Relaxed structures from a DFT study of Ir(acac)3 adsorbed on Ir(111) precovered with 5.0 O per nm²

They can include metastable forms and reference structures, such as a clean host or a free molecule. Learned potentials proposed many of the starting structures, and made any amorphous part.

A slab (C15H21Ir151O14), relaxed in rev-vdW-DF2 with the first 100 atoms held:
201
Lattice="13.643 0 0 -6.8215 11.8152 0 0 0 32.5" pbc="T T F"
Ir 1.364 0.788 6
Ir 4.093 0.788 6
Ir 6.821 0.788 6
Ir 9.55 0.788 6
Ir 12.279 0.788 6
Ir 0 3.151 6
Ir 2.729 3.151 6
Ir 5.457 3.151 6
Ir 8.186 3.151 6
Ir 10.914 3.151 6
Ir -1.364 5.514 6
Ir 1.364 5.514 6
Ir 4.093 5.514 6
Ir 6.822 5.514 6
Ir 9.55 5.514 6
Ir -2.729 7.877 6
Ir 0 7.877 6
Ir 2.729 7.877 6
Ir 5.457 7.877 6
Ir 8.186 7.877 6
Ir -4.093 10.24 6
Ir -1.364 10.24 6
Ir 1.364 10.24 6
Ir 4.093 10.24 6
Ir 6.822 10.24 6
Ir 0 0 8.228
Ir 2.729 0 8.228
Ir 5.457 0 8.228
Ir 8.186 0 8.228
Ir 10.914 0 8.228
Ir -1.364 2.363 8.228
Ir 1.364 2.363 8.228
Ir 4.093 2.363 8.228
Ir 6.822 2.363 8.228
Ir 9.55 2.363 8.228
Ir -2.729 4.726 8.228
Ir 0 4.726 8.228
Ir 2.729 4.726 8.228
Ir 5.457 4.726 8.228
Ir 8.186 4.726 8.228
Ir -4.093 7.089 8.228
Ir -1.364 7.089 8.228
Ir 1.364 7.089 8.228
Ir 4.093 7.089 8.228
Ir 6.821 7.089 8.228
Ir -5.457 9.452 8.228
Ir -2.729 9.452 8.228
Ir 0 9.452 8.228
Ir 2.729 9.452 8.228
Ir 5.457 9.452 8.228
Ir 0 1.575 10.456
Ir 2.729 1.575 10.456
Ir 5.457 1.575 10.456
Ir 8.186 1.575 10.456
Ir 10.914 1.575 10.456
Ir -1.364 3.938 10.456
Ir 1.364 3.938 10.456
Ir 4.093 3.938 10.456
Ir 6.822 3.938 10.456
Ir 9.55 3.938 10.456
Ir -2.729 6.301 10.456
Ir 0 6.301 10.456
Ir 2.729 6.301 10.456
Ir 5.457 6.301 10.456
Ir 8.186 6.301 10.456
Ir -4.093 8.665 10.456
Ir -1.364 8.665 10.456
Ir 1.364 8.665 10.456
Ir 4.093 8.665 10.456
Ir 6.821 8.665 10.456
Ir -5.457 11.027 10.456
Ir -2.729 11.027 10.456
Ir 0 11.027 10.456
Ir 2.729 11.027 10.456
Ir 5.457 11.027 10.456
Ir 1.364 0.788 12.684
Ir 4.093 0.788 12.684
Ir 6.821 0.788 12.684
Ir 9.55 0.788 12.684
Ir 12.279 0.788 12.684
Ir 0 3.151 12.684
Ir 2.729 3.151 12.684
Ir 5.457 3.151 12.684
Ir 8.186 3.151 12.684
Ir 10.914 3.151 12.684
Ir -1.364 5.514 12.684
Ir 1.364 5.514 12.684
Ir 4.093 5.514 12.684
Ir 6.822 5.514 12.684
Ir 9.55 5.514 12.684
Ir -2.729 7.877 12.684
Ir 0 7.877 12.684
Ir 2.729 7.877 12.684
Ir 5.457 7.877 12.684
Ir 8.186 7.877 12.684
Ir -4.093 10.24 12.684
Ir -1.364 10.24 12.684
Ir 1.364 10.24 12.684
Ir 4.093 10.24 12.684
Ir 6.822 10.24 12.684
Ir 2.729 0.018 14.913
Ir 5.46 0.001 14.885
Ir 10.916 0.016 14.902
Ir 4.093 2.35 14.923
Ir -1.352 2.363 14.906
Ir 1.36 2.368 14.876
Ir 6.822 2.38 14.904
Ir 9.539 2.354 14.902
Ir -2.721 4.737 14.904
Ir 0 4.725 14.927
Ir 2.724 4.73 14.886
Ir 5.44 4.72 14.908
Ir 8.199 4.718 14.903
Ir -1.365 7.084 14.878
Ir 1.363 7.083 14.888
Ir 4.108 7.097 14.916
Ir 6.819 7.089 14.88
Ir 9.537 7.081 14.907
Ir -2.715 9.444 14.915
Ir 2.717 9.44 14.908
Ir -5.439 9.463 14.924
Ir -0.008 9.458 14.924
Ir 5.455 9.452 14.883
Ir 1.377 11.807 14.907
Ir 6.81 11.803 14.906
Ir -0.02 1.544 17.132
Ir 5.47 1.585 17.126
Ir 8.184 1.576 17.12
Ir 10.918 1.585 17.115
Ir 4.09 3.928 17.11
Ir 9.563 3.932 17.113
Ir -1.316 3.964 17.134
Ir 6.825 3.952 17.115
Ir -2.763 6.298 17.131
Ir 2.78 6.331 17.071
Ir 5.422 6.333 17.149
Ir 8.168 6.286 17.112
Ir 4.102 8.622 17.144
Ir -4.138 8.681 17.134
Ir 1.348 8.664 17.106
Ir 6.865 8.685 17.074
Ir -5.465 10.984 17.126
Ir -2.723 11.029 17.087
Ir 0.015 11.035 17.125
Ir 2.742 11.022 17.119
Ir 5.433 11.019 17.115
Ir 2.784 1.56 17.2
Ir 1.327 3.99 17.162
Ir 0.028 6.243 17.158
Ir -1.35 8.719 17.215
O 1.33 0.735 18.441
O 10.939 3.161 18.449
O 6.792 5.526 18.449
O -2.803 7.876 18.44
O 4.087 10.214 18.449
O 6.823 0.795 18.463
O 2.701 3.235 18.451
O 0.059 7.813 18.453
H -2.809 10.902 19.337
H 9.65 4.332 20.244
H 0.609 4.678 20.192
H 8.756 5.881 20.16
H -1.705 4.642 20.344
H 1.358 6.302 20.312
C -2.606 11.442 20.303
H -1.558 11.771 20.256
H 3.54 0.488 20.351
C 9.378 5.236 20.8
C 0.757 5.549 20.843
C -1.764 5.552 20.94
C -3.058 5.997 21.263
C -0.544 6.16 21.279
C -2.806 10.474 21.425
O -1.95 9.513 21.452
H 8.765 4.965 21.672
H 1.331 5.242 21.732
O -3.343 7.043 21.96
O -0.402 7.235 21.978
H -4.514 11.524 22.125
C -3.857 10.681 22.335
Ir -1.945 8.12 22.89
C -4.128 9.949 23.498
O -0.596 9.274 23.825
O -3.454 8.941 23.933
H -5.788 11.238 24.024
O -1.898 6.649 24.25
H 7.621 9.5 24.374
C -5.293 10.325 24.371
H 1.863 9.986 24.502
C 0.084 8.852 24.83
C -1.023 6.618 25.195
C 1.132 9.821 25.307
H -0.861 4.497 25.399
H -4.952 10.461 25.407
C -0.08 7.616 25.481
H 0.665 10.792 25.523
C -1.081 5.37 26.032
H 1.652 9.459 26.201
H 0.585 7.424 26.321
H -2.1 5.236 26.423
H -0.371 5.399 26.866
